Relaxed structures: Fm-3m BaO(100) on I-42d CuGaSe2(101)

7 cells of BaO(100) on 3 of CuGaSe2(101), with [001] along [010]; the film is strained by +1.4% and −3.8% in the plane and +1.2% along its normal. The learned potential PET-MAD placed the film on the substrate, for up to three pairs of terminations. DFT then relaxed up to 6 Å on each side of the interface, with the rest of the substrate held and the rest of the film rigid, and the same atoms of each slab alone.

The strained slab of Fm-3m BaO(100) alone (49 Ba and 49 O atoms), relaxed in r2SCAN+rVV10:
98
Lattice="5.5943 0 0 -2.7971 18.5654 0 0 0 30.24" pbc="T T F"
Ba -0.009 0.393 6.772
Ba 2.787 3.044 6.772
Ba -0.01 5.696 6.771
Ba 2.788 8.35 6.772
Ba -0.009 11.002 6.772
Ba 2.788 13.653 6.772
Ba -0.008 16.306 6.771
O 2.696 0.392 6.923
O -0.097 3.044 6.923
O 2.7 5.697 6.924
O -0.1 8.349 6.923
O 2.695 11.001 6.923
O -0.102 13.654 6.924
O 2.694 16.305 6.923
O -0.033 0.393 9.44
O 2.764 3.045 9.441
O -0.033 5.697 9.44
O 2.764 8.349 9.442
O -0.033 11.002 9.44
O 2.764 13.654 9.442
O -0.033 16.306 9.441
Ba 2.78 0.393 9.531
Ba -0.018 3.046 9.532
Ba 2.779 5.698 9.531
Ba -0.018 8.35 9.532
Ba 2.779 11.002 9.531
Ba -0.018 13.654 9.532
Ba 2.78 16.306 9.531
Ba -0.027 0.395 12.335
O 2.771 0.395 12.335
O -0.027 3.047 12.335
Ba 2.771 3.047 12.335
Ba -0.027 5.7 12.335
O 2.771 5.7 12.335
O -0.027 8.352 12.335
Ba 2.771 8.352 12.335
Ba -0.027 11.004 12.335
O 2.771 11.004 12.335
O -0.027 13.656 12.335
Ba 2.771 13.656 12.335
Ba -0.027 16.308 12.335
O 2.771 16.308 12.335
O -0.027 0.395 15.125
Ba 2.771 0.395 15.125
Ba -0.027 3.047 15.125
O 2.771 3.047 15.125
O -0.027 5.7 15.125
Ba 2.771 5.7 15.125
Ba -0.027 8.352 15.125
O 2.771 8.352 15.125
O -0.027 11.004 15.125
Ba 2.771 11.004 15.125
Ba -0.027 13.656 15.125
O 2.771 13.656 15.125
O -0.027 16.308 15.125
Ba 2.771 16.308 15.125
Ba -0.027 0.395 17.916
O 2.771 0.395 17.916
O -0.027 3.047 17.916
Ba 2.771 3.047 17.916
Ba -0.027 5.7 17.916
O 2.771 5.7 17.916
O -0.027 8.352 17.916
Ba 2.771 8.352 17.916
Ba -0.027 11.004 17.916
O 2.771 11.004 17.916
O -0.027 13.656 17.916
Ba 2.771 13.656 17.916
Ba -0.027 16.308 17.916
O 2.771 16.308 17.916
Ba 2.776 0.396 20.718
Ba -0.021 3.048 20.718
Ba 2.776 5.701 20.718
Ba -0.021 8.353 20.718
Ba 2.776 11.005 20.718
Ba -0.021 13.657 20.718
Ba 2.776 16.309 20.718
O -0.043 0.396 20.783
O 2.754 3.048 20.783
O -0.043 5.701 20.783
O 2.754 8.353 20.783
O -0.043 11.005 20.783
O 2.754 13.657 20.783
O -0.043 16.309 20.783
O 2.766 0.385 23.328
O -0.031 3.038 23.328
O 2.766 5.69 23.328
O -0.031 8.342 23.328
O 2.766 10.994 23.328
O -0.031 13.646 23.328
O 2.766 16.299 23.328
Ba -0.027 0.392 23.485
Ba 2.77 3.044 23.485
Ba -0.027 5.696 23.485
Ba 2.77 8.349 23.485
Ba -0.027 11.001 23.485
Ba 2.77 13.653 23.485
Ba -0.027 16.305 23.485

The interface (49 Ba, 30 Cu, 30 Ga, 49 O and 60 Se atoms), relaxed in r2SCAN+rVV10:
218
Lattice="5.5943 0 0 -2.7971 18.5654 0 0 0 57.6" pbc="T T F"
Se 3.815 1.667 6.967
Se 1.017 7.855 6.967
Se -1.78 14.044 6.967
Cu 5.514 0.382 7.658
Cu 2.717 6.571 7.658
Cu -0.081 12.759 7.658
Cu -0.322 2.949 8.253
Cu 2.475 9.137 8.253
Cu -0.322 15.326 8.253
Se 4.3 5.226 8.55
Se 1.503 11.415 8.55
Se -1.295 17.603 8.55
Ga 2.882 1.01 9.059
Ga 0.085 7.199 9.059
Ga 2.882 13.387 9.059
Se 1.42 2.841 9.804
Se 4.217 9.029 9.804
Se 1.42 15.217 9.804
Ga 2.802 4.752 10.4
Ga 0.004 10.941 10.4
Ga 2.802 17.129 10.4
Se 4.192 0.419 11.039
Se 1.395 6.607 11.039
Se -1.402 12.796 11.039
Cu -0.005 2.265 11.642
Cu 2.792 8.454 11.642
Cu -0.005 14.642 11.642
Se 4.217 4.126 12.266
Se 1.42 10.314 12.266
Se -1.377 16.503 12.266
Cu 0 5.989 12.89
Cu 2.797 12.177 12.89
Cu 0 18.366 12.89
Se 1.399 1.654 13.494
Se 4.196 7.842 13.494
Se 1.399 14.031 13.494
Ga 2.797 3.527 14.137
Ga 0 9.715 14.137
Ga 2.797 15.904 14.137
Se 1.377 5.39 14.761
Se -1.42 11.579 14.761
Se 1.377 17.767 14.761
Ga 0 1.065 15.385
Ga 2.797 7.253 15.385
Ga 0 13.442 15.385
Se 4.196 2.938 16.028
Se 1.399 9.126 16.028
Se -1.399 15.315 16.028
Cu 0 4.791 16.632
Cu 2.797 10.98 16.632
Cu 0 17.168 16.632
Se 1.42 0.466 17.256
Se 4.217 6.654 17.256
Se 1.42 12.843 17.256
Cu 2.797 2.329 17.88
Cu 0 8.518 17.88
Cu 2.797 14.706 17.88
Se 1.399 4.183 18.484
Se -1.399 10.371 18.484
Se 1.399 16.559 18.484
Ga 2.797 6.055 19.127
Ga 0 12.244 19.127
Ga 2.797 18.432 19.127
Se 4.174 1.73 19.751
Se 1.377 7.919 19.751
Se -1.42 14.107 19.751
Ga 0 3.593 20.375
Ga 2.797 9.782 20.375
Ga 0 15.97 20.375
Se 4.196 5.466 21.018
Se 1.399 11.655 21.018
Se -1.399 17.843 21.018
Cu 2.797 1.131 21.622
Cu 0 7.32 21.622
Cu 2.797 13.508 21.622
Se 1.42 2.994 22.246
Se -1.377 9.183 22.246
Se 1.42 15.371 22.246
Cu 2.797 4.858 22.87
Cu 0 11.046 22.87
Cu 2.797 17.235 22.87
Se 4.196 0.523 23.475
Se 1.399 6.711 23.475
Se -1.399 12.9 23.475
Ga 0 2.396 24.118
Ga 2.797 8.584 24.118
Ga 0 14.773 24.118
Se 4.174 4.259 24.741
Se 1.377 10.447 24.741
Se -1.42 16.636 24.741
Ga 0 6.122 25.365
Ga 2.797 12.31 25.365
Ga 0 18.499 25.365
Se 1.395 1.798 26.017
Se 4.201 7.987 26.021
Se 1.41 14.177 26.011
Cu 2.771 3.675 26.616
Cu -0.004 9.854 26.661
Cu 2.807 16.031 26.663
Se -1.383 11.74 27.247
Se 1.419 17.915 27.227
Se 1.418 5.556 27.259
Cu 0.103 1.116 27.943
Cu 2.946 7.334 27.982
Cu 0.162 13.486 27.954
Se 4.27 3.025 28.363
Se 1.519 9.229 28.402
Se -1.253 15.391 28.383
Ga -0.031 4.981 29.125
Ga 0.009 17.367 29.136
Ga 2.812 11.2 29.179
Ga -0.46 8.809 29.629
Ga 2.343 15.018 29.585
Ga 2.431 2.591 29.783
Se 1.323 0.518 29.923
Se 4.113 6.698 29.984
Se 1.325 12.924 29.971
Se -1.327 10.531 30.941
Se 1.561 16.812 30.853
Se 1.219 4.174 30.975
Ba -0.142 2.023 33.797
Ba -0.19 12.627 33.818
Ba -0.191 17.903 33.833
Ba 2.692 4.697 33.939
Ba -0.172 7.316 33.853
Ba 2.588 9.96 33.896
Ba 2.604 15.261 33.896
O 2.702 2.011 33.997
O -0.164 4.681 34.096
O 2.657 7.327 34.085
O -0.101 9.962 34.068
O 2.695 12.622 34.053
O -0.193 15.253 34.088
O 2.672 17.934 34.058
O -0.143 2.016 36.561
Ba 2.644 2 36.621
O 2.644 4.659 36.634
O -0.168 7.319 36.575
O 2.63 9.973 36.633
O -0.164 12.618 36.587
Ba 2.623 12.622 36.649
O 2.609 15.278 36.593
O -0.166 17.929 36.577
Ba 2.627 17.936 36.64
Ba -0.147 4.66 36.673
Ba 2.63 7.327 36.671
Ba -0.18 9.977 36.656
Ba -0.181 15.27 36.658
Ba -0.163 2.014 39.462
O 2.634 2.014 39.462
O -0.163 4.666 39.462
Ba 2.634 4.666 39.462
Ba -0.163 7.318 39.462
O 2.634 7.318 39.462
O -0.163 9.97 39.462
Ba 2.634 9.97 39.462
Ba -0.163 12.623 39.462
O 2.634 12.623 39.462
O -0.163 15.275 39.462
Ba 2.634 15.275 39.462
Ba -0.163 17.927 39.462
O 2.634 17.927 39.462
O -0.163 2.014 42.253
Ba 2.634 2.014 42.253
Ba -0.163 4.666 42.253
O 2.634 4.666 42.253
O -0.163 7.318 42.253
Ba 2.634 7.318 42.253
Ba -0.163 9.97 42.253
O 2.634 9.97 42.253
O -0.163 12.623 42.253
Ba 2.634 12.623 42.253
Ba -0.163 15.275 42.253
O 2.634 15.275 42.253
O -0.163 17.927 42.253
Ba 2.634 17.927 42.253
Ba -0.163 2.014 45.043
O 2.634 2.014 45.043
O -0.163 4.666 45.043
Ba 2.634 4.666 45.043
Ba -0.163 7.318 45.043
O 2.634 7.318 45.043
O -0.163 9.97 45.043
Ba 2.634 9.97 45.043
Ba -0.163 12.623 45.043
O 2.634 12.623 45.043
O -0.163 15.275 45.043
Ba 2.634 15.275 45.043
Ba -0.163 17.927 45.043
O 2.634 17.927 45.043
Ba 2.64 2.015 47.845
Ba -0.157 4.667 47.845
Ba 2.64 7.319 47.845
Ba -0.157 9.972 47.845
Ba 2.64 12.624 47.845
Ba -0.157 15.276 47.845
Ba 2.64 17.928 47.845
O -0.179 2.015 47.911
O 2.618 4.667 47.911
O -0.179 7.319 47.911
O 2.618 9.971 47.911
O -0.179 12.624 47.911
O 2.618 15.276 47.911
O -0.179 17.928 47.911
O 2.63 2.004 50.455
O -0.167 4.656 50.455
O 2.63 7.308 50.455
O -0.167 9.961 50.455
O 2.63 12.613 50.455
O -0.167 15.265 50.455
O 2.63 17.917 50.455
Ba -0.164 2.011 50.612
Ba 2.633 4.663 50.612
Ba -0.164 7.315 50.612
Ba 2.633 9.967 50.612
Ba -0.164 12.619 50.612
Ba 2.633 15.272 50.612
Ba -0.164 17.924 50.612
